Relaxed structures: Fm-3m Al(110) on R-3m PtCoO2(01-12)

6 cells of Al(110) on 4 of PtCoO2(01-12), with [1-10] along [2-1-10]; the film is strained by +3.2% and +0.1% in the plane and −1.1% along its normal. The learned potential PET-MAD placed the film on the substrate, for up to three pairs of terminations. DFT then relaxed up to 6 Å on each side of the interface, with the rest of the substrate held and the rest of the film rigid, and the same atoms of each slab alone.

The interface (Al54Co20O40Pt20), relaxed in r2SCAN+rVV10:
134
Lattice="5.6307 0 0 0 12.3164 0 0 0 36" pbc="T T F"
O 1.41 2.413 6.573
O 4.225 2.413 6.573
O 1.41 8.571 6.573
O 4.225 8.571 6.573
Pt 1.409 0.534 7.128
Pt 4.224 0.534 7.128
Co 0.003 3.49 7.084
Co 2.818 3.49 7.084
Pt 1.409 6.692 7.128
Pt 4.224 6.692 7.128
Co 0.003 9.648 7.084
Co 2.818 9.648 7.084
O 1.41 4.723 7.54
O 4.226 4.723 7.54
O 1.41 10.881 7.54
O 4.226 10.881 7.54
O 0.001 3.092 8.889
O 2.816 3.092 8.889
O 0.001 9.25 8.889
O 2.816 9.25 8.889
Pt 2.814 1.155 9.432
Pt 5.63 1.155 9.432
Co 1.408 4.237 9.388
Co 4.223 4.237 9.388
Pt 2.814 7.313 9.432
Pt 5.63 7.313 9.432
Co 1.408 10.396 9.388
Co 4.223 10.396 9.388
O 0 5.376 9.926
O 2.816 5.376 9.926
O 0 11.535 9.926
O 2.816 11.535 9.926
O 1.409 3.728 11.216
O 4.224 3.728 11.216
O 1.409 9.886 11.216
O 4.224 9.886 11.216
Pt 1.408 1.792 11.738
Pt 4.223 1.792 11.738
Co 0 4.871 11.738
Co 2.815 4.871 11.738
Pt 1.408 7.95 11.738
Pt 4.223 7.95 11.738
Co 0 11.029 11.738
Co 2.815 11.029 11.738
O 1.408 6.026 12.253
O 4.223 6.026 12.253
O 1.408 12.183 12.266
O 4.223 12.183 12.266
O 0 4.379 13.556
O 2.815 4.379 13.556
O 0 10.544 13.571
O 2.815 10.545 13.571
Pt 0 2.43 14.055
Pt 2.815 2.43 14.055
Co 1.408 5.545 14.076
Co 4.223 5.545 14.076
Pt 0 8.601 14.072
Pt 2.815 8.602 14.072
Co 1.408 11.702 14.104
Co 4.223 11.702 14.104
O 0 0.533 14.623
O 2.815 0.533 14.623
O 0 6.693 14.589
O 2.815 6.693 14.589
O 1.408 5.011 15.874
O 4.223 5.011 15.874
O 1.408 11.199 15.921
O 4.223 11.199 15.922
Pt 1.408 3.056 16.448
Pt 4.223 3.056 16.448
Co 0 6.048 16.538
Co 2.815 6.048 16.538
Pt 1.408 9.263 16.535
Pt 4.223 9.263 16.535
Co 0 12.287 16.587
Co 2.815 12.287 16.587
O 1.408 1.133 17.174
O 4.223 1.133 17.174
O 1.408 7.277 17.319
O 4.223 7.277 17.319
Al 0 4.156 18.207
Al 2.815 4.156 18.207
Al 0 10.503 18.324
Al 2.815 10.503 18.324
Al 0 6.973 18.698
Al 2.815 6.973 18.698
Al 1.407 0.61 18.932
Al 4.223 0.61 18.932
Al 1.407 9.11 20.136
Al 4.223 9.11 20.136
Al 1.407 4.957 20.313
Al 4.223 4.957 20.313
Al -0.001 2.406 20.616
Al 2.815 2.406 20.616
Al 0 11.419 21.166
Al 2.815 11.419 21.166
Al 0 7.11 21.476
Al 2.815 7.11 21.476
Al 1.407 1.085 22.717
Al 4.223 1.085 22.717
Al 1.407 9.343 22.812
Al 4.223 9.343 22.812
Al 1.408 5.136 22.927
Al 4.223 5.136 22.927
Al 0 3.136 24.188
Al 2.815 3.136 24.188
Al 0 7.242 24.188
Al 2.815 7.242 24.188
Al 0 11.347 24.188
Al 2.815 11.347 24.188
Al 1.407 1.082 25.612
Al 4.222 1.082 25.612
Al 1.407 5.188 25.612
Al 4.222 5.188 25.612
Al 1.407 9.293 25.612
Al 4.222 9.293 25.612
Al 2.815 3.136 26.954
Al 5.63 3.136 26.954
Al 2.815 7.241 26.954
Al 5.63 7.241 26.954
Al 2.815 11.347 26.954
Al 5.63 11.347 26.954
Al 1.402 1.083 28.423
Al 4.217 1.083 28.423
Al 1.402 5.189 28.423
Al 4.217 5.189 28.423
Al 1.402 9.294 28.423
Al 4.217 9.294 28.423
Al 2.81 3.134 29.694
Al 5.625 3.134 29.694
Al 2.81 7.24 29.694
Al 5.625 7.24 29.694
Al 2.81 11.345 29.694
Al 5.625 11.345 29.694

The strained slab of Fm-3m Al(110) alone (Al54), relaxed in r2SCAN+rVV10:
54
Lattice="5.6307 0 0 0 12.3164 0 0 0 24" pbc="T T F"
Al 2.811 3.376 6.478
Al 5.626 3.376 6.477
Al 2.811 7.481 6.478
Al 5.626 7.481 6.478
Al 2.811 11.587 6.478
Al 5.626 11.587 6.477
Al 1.404 1.323 7.787
Al 4.219 1.323 7.787
Al 1.404 5.429 7.787
Al 4.219 5.429 7.787
Al 1.404 9.534 7.787
Al 4.219 9.534 7.787
Al 2.812 3.376 9.21
Al 5.628 3.376 9.21
Al 2.812 7.482 9.21
Al 5.628 7.482 9.21
Al 2.812 11.587 9.21
Al 5.628 11.587 9.21
Al 1.405 1.324 10.593
Al 4.221 1.324 10.593
Al 1.405 5.429 10.593
Al 4.221 5.429 10.593
Al 1.405 9.535 10.593
Al 4.221 9.535 10.593
Al 2.814 3.377 11.994
Al 5.63 3.377 11.994
Al 2.814 7.482 11.994
Al 5.63 7.482 11.994
Al 2.814 11.588 11.994
Al 5.63 11.588 11.994
Al 1.406 1.323 13.418
Al 4.222 1.323 13.418
Al 1.406 5.428 13.418
Al 4.222 5.428 13.418
Al 1.406 9.534 13.418
Al 4.222 9.534 13.418
Al 2.814 3.376 14.759
Al 5.629 3.376 14.759
Al 2.814 7.482 14.759
Al 5.629 7.482 14.759
Al 2.814 11.587 14.759
Al 5.629 11.587 14.759
Al 1.401 1.324 16.228
Al 4.217 1.324 16.228
Al 1.401 5.429 16.228
Al 4.217 5.429 16.228
Al 1.401 9.535 16.228
Al 4.217 9.535 16.228
Al 2.809 3.375 17.499
Al 5.625 3.375 17.499
Al 2.809 7.48 17.499
Al 5.625 7.48 17.499
Al 2.809 11.586 17.499
Al 5.625 11.586 17.499
